Relaxed structures: I-42d CuGaSe2(110) on P4mm BaTiO3(110)

1 cell of CuGaSe2(110) on 2 of BaTiO3(110), with [1-1-1] along [1-11]; the film is strained by +2.1% and +1.9% in the plane and −1.3% along its normal. The learned potential PET-MAD placed the film on the substrate, for up to three pairs of terminations. DFT then relaxed up to 6 Å on each side of the interface, with the rest of the substrate held and the rest of the film rigid, and the same atoms of each slab alone.

The interface (14 Ba, 12 Cu, 12 Ga, 42 O, 24 Se and 14 Ti atoms), relaxed in r2SCAN+rVV10:
118
Lattice="4.0379 5.6231 0 -4.0379 5.6231 0 0 0 56" pbc="T T F"
O -2.065 7.019 6.607
O 1.973 7.019 6.607
Ba -0.002 5.618 7.628
Ba -0.002 11.241 7.628
O -0.074 2.929 7.79
O -0.074 8.552 7.79
Ti -1.979 8.215 7.871
Ti 2.059 8.215 7.871
O -2.082 4.353 9.114
O 1.956 4.353 9.114
O -2.053 7.079 9.277
O 1.985 7.079 9.277
Ba 0.016 2.79 10.627
Ti -1.935 5.542 10.584
Ti 2.103 5.542 10.584
O -0.091 5.612 10.581
O 3.947 5.612 10.581
Ba 0.016 8.413 10.627
O -2.063 4.217 12.009
O 1.974 4.217 12.009
O -2.064 7.029 12.009
O 1.974 7.029 12.009
Ti -1.951 2.812 13.415
O -0.085 2.812 13.415
Ba -4.025 5.623 13.415
Ba 0.013 5.623 13.415
Ti -1.951 8.435 13.415
O -0.085 8.435 13.415
O -2.063 4.217 14.821
O 1.974 4.217 14.821
O -2.064 7.029 14.821
O 1.974 7.029 14.821
Ba 0.013 2.812 16.227
Ti -1.951 5.623 16.227
O -0.085 5.623 16.227
Ti 2.087 5.623 16.227
O 3.953 5.623 16.227
Ba 0.013 8.435 16.227
O -2.063 4.217 17.633
O 1.974 4.217 17.633
O -2.064 7.029 17.633
O 1.974 7.029 17.633
Ti -1.951 2.812 19.038
O -0.085 2.812 19.038
Ba -4.025 5.623 19.038
Ba 0.013 5.623 19.038
Ti -1.951 8.435 19.038
O -0.085 8.435 19.038
O -2.067 7.051 20.432
O 1.968 7.068 20.44
O -2.063 4.238 20.492
O 1.978 4.233 20.484
Ba 0.018 2.827 21.807
Ba 0.013 8.454 21.825
Ti -1.931 5.618 21.858
Ti 2.103 5.576 21.872
O -0.101 5.655 21.866
O 3.939 5.653 21.875
O -2.066 7.112 23.169
O 1.97 7.109 23.236
O -2.089 4.396 23.408
O 1.935 4.408 23.355
Ti -1.931 2.768 24.486
O -0.091 2.905 24.514
Ti -1.959 8.321 24.543
O -0.104 8.559 24.541
Ba -0.015 0.082 24.892
Ba 0.018 5.731 24.913
O -2.08 7.133 25.875
O 1.936 7.328 26.029
Cu 1.814 2.617 27.529
Se -0.142 4 27.62
Ga 1.996 8.204 27.694
Se -0.105 9.517 27.655
Se -2.146 6.754 29.496
Cu -0.173 5.359 29.565
Se 1.87 6.686 29.568
Ga -0.116 10.971 29.579
Se -0.146 3.915 31.491
Ga -2.149 8.164 31.481
Cu 1.894 8.167 31.476
Se -0.111 9.534 31.539
Ga -0.131 5.349 33.442
Se 1.897 6.735 33.421
Cu -0.132 10.991 33.448
Se -2.159 6.732 33.462
Se -0.121 3.925 35.416
Cu -2.153 8.181 35.392
Ga 1.891 8.16 35.396
Se -0.139 9.542 35.376
Se -2.141 6.735 37.325
Ga -0.131 10.972 37.346
Cu -0.132 5.367 37.352
Se 1.879 6.732 37.365
Se -0.139 3.919 39.28
Ga -2.147 8.16 39.299
Cu 1.885 8.182 39.296
Se -0.121 9.548 39.32
Ga -0.131 5.349 41.25
Se 1.897 6.735 41.228
Se -2.159 6.732 41.269
Cu -0.132 10.991 41.255
Se -0.121 3.925 43.224
Cu -2.153 8.182 43.199
Ga 1.891 8.16 43.203
Se -0.139 9.542 43.183
Se -2.143 6.749 45.124
Cu -0.143 5.364 45.194
Se 1.891 6.711 45.17
Ga -0.108 10.958 45.158
Se -0.215 3.863 47.098
Ga -2.176 8.21 47.094
Se -0.096 9.5 47.099
Cu 1.839 7.926 47.26
Ga -0.006 5.815 48.474
Cu 3.824 5.787 48.48
Se -2.133 6.809 49.046
Se 1.899 6.789 49.358

The strained slab of I-42d CuGaSe2(110) alone (12 Cu, 12 Ga and 24 Se atoms), relaxed in r2SCAN+rVV10:
48
Lattice="4.0379 5.6231 0 -4.0379 5.6231 0 0 0 35.84" pbc="T T F"
Se -0.119 3.953 6.885
Se -0.113 9.596 7.196
Ga -2.024 2.978 7.769
Cu 1.807 2.95 7.763
Cu -0.178 5.09 8.983
Se -2.112 6.663 9.144
Se 1.805 6.651 9.144
Ga -0.156 10.998 9.148
Cu 1.877 8.152 11.049
Se -0.126 3.876 11.073
Ga -2.125 8.123 11.084
Se -0.122 9.537 11.119
Ga -0.129 5.325 13.04
Se 1.9 6.712 13.018
Cu -0.13 10.967 13.045
Se -2.156 6.709 13.059
Se -0.119 3.902 15.013
Ga 1.893 8.136 14.993
Cu -2.151 8.158 14.989
Se -0.137 9.518 14.973
Cu -0.13 5.344 16.949
Se -2.138 6.712 16.922
Ga -0.129 10.948 16.943
Se 1.882 6.709 16.962
Se -0.137 3.895 18.877
Ga -2.145 8.136 18.896
Cu 1.887 8.158 18.893
Se -0.119 9.525 18.917
Ga -0.129 5.325 20.847
Se 1.9 6.712 20.825
Se -2.156 6.709 20.866
Cu -0.13 10.967 20.853
Se -0.119 3.902 22.821
Ga 1.893 8.136 22.8
Cu -2.151 8.158 22.797
Se -0.137 9.518 22.78
Se -2.141 6.725 24.721
Cu -0.141 5.341 24.791
Se 1.894 6.688 24.767
Ga -0.106 10.934 24.755
Se -0.213 3.84 26.695
Ga -2.174 8.187 26.691
Se -0.093 9.476 26.696
Cu 1.842 7.903 26.857
Ga -0.004 5.792 28.071
Cu 3.827 5.763 28.077
Se -2.131 6.785 28.643
Se 1.901 6.765 28.955
